Relaxed structures: Fm-3m Au(111) on R-3 La4Ti3O12(0001)

4 cells of Au(111) on 1 of La4Ti3O12(0001), with [01-1] along [1-210]; the film is strained by −4.6% and −4.6% in the plane and +6.0% along its normal. The learned potential PET-MAD placed the film on the substrate, for up to three pairs of terminations. DFT then relaxed up to 6 Å on each side of the interface, with the rest of the substrate held and the rest of the film rigid, and the same atoms of each slab alone.

The interface (Au20La12O36Ti9), relaxed in r2SCAN+rVV10:
77
Lattice="5.5496 0 0 -2.7748 4.8061 0 0 0 50.4" pbc="T T F"
O 3.93 0.423 6.61
O 1.173 1.196 6.611
La 0 3.211 6.58
O 3.224 3.193 6.61
Ti 2.774 1.603 7.39
La 5.548 0.001 8.518
O -1.185 2.112 8.73
O 1.534 2.727 8.723
O -0.358 4.768 8.721
Ti 0 3.204 9.861
O 0.339 1.615 10.915
O -1.54 3.713 10.918
O 1.22 4.294 10.908
La 2.775 1.602 11.014
Ti 0 0 12.198
O 1.602 0.502 13.013
O 4.314 1.136 13.013
O 2.409 3.168 13.013
La 0 3.204 13.316
La 2.775 1.602 15.014
O 0.366 1.638 15.316
O -1.539 3.67 15.316
O 1.173 4.304 15.316
Ti 0 0 16.132
La 0 3.204 17.315
O 1.549 0.525 17.432
O 4.321 1.079 17.432
O 2.454 3.202 17.432
Ti 2.775 1.602 18.512
O 3.095 0.002 19.591
O 1.229 2.125 19.591
O 4.001 2.679 19.591
La 0 0 19.708
Ti 0 3.204 20.892
O -0.366 1.566 21.707
O 1.602 3.706 21.707
O -1.235 4.34 21.707
La 2.775 1.602 22.009
La 0 0 23.708
O 3.141 0.036 24.01
O 1.236 2.068 24.01
O 3.948 2.702 24.01
Ti 0 3.204 24.826
La 2.775 1.601 26.014
O -0.326 1.594 26.119
O 1.551 3.726 26.124
O -1.232 4.289 26.114
Ti -2.773 4.805 27.174
O 4.024 0.497 28.305
O 1.209 1.078 28.289
O 3.119 3.222 28.292
La 0.003 3.204 28.487
Ti 2.771 1.606 29.615
O 2.354 0.012 30.429
O 4.357 2.038 30.438
O 1.598 2.762 30.409
La 5.547 0.002 30.507
Au 4.198 2.317 33.192
Au 0.028 4.723 33.197
Au 1.425 2.318 33.366
Au 2.809 4.715 33.593
Au -0.252 3.214 35.819
Au 3.915 0.807 35.868
Au 1.154 0.815 36.031
Au 2.529 3.197 36.012
Au -0.242 1.465 38.461
Au 2.533 1.465 38.461
Au -1.63 3.868 38.461
Au 1.145 3.868 38.461
Au 1.15 2.263 40.994
Au 3.925 2.263 40.994
Au -0.237 4.666 40.994
Au 2.538 4.666 40.994
Au 1.15 0.663 43.59
Au 3.925 0.663 43.59
Au -0.237 3.066 43.59
Au 2.537 3.066 43.59

The strained slab of Fm-3m Au(111) alone (Au20), relaxed in r2SCAN+rVV10:
20
Lattice="5.5496 0 0 -2.7748 4.8061 0 0 0 24" pbc="T T F"
Au 0.98 1.482 6.896
Au 3.755 1.482 6.894
Au -0.407 3.885 6.894
Au 2.367 3.885 6.897
Au -0.428 2.312 9.491
Au 2.347 2.312 9.493
Au -1.815 4.715 9.493
Au 0.959 4.715 9.492
Au -0.411 0.717 12.007
Au 2.364 0.717 12.007
Au -1.798 3.12 12.007
Au 0.977 3.12 12.007
Au 0.982 1.515 14.54
Au 3.757 1.515 14.54
Au -0.406 3.918 14.54
Au 2.369 3.918 14.54
Au -0.406 2.318 17.137
Au 2.369 2.318 17.137
Au -1.793 4.721 17.137
Au 0.982 4.721 17.137
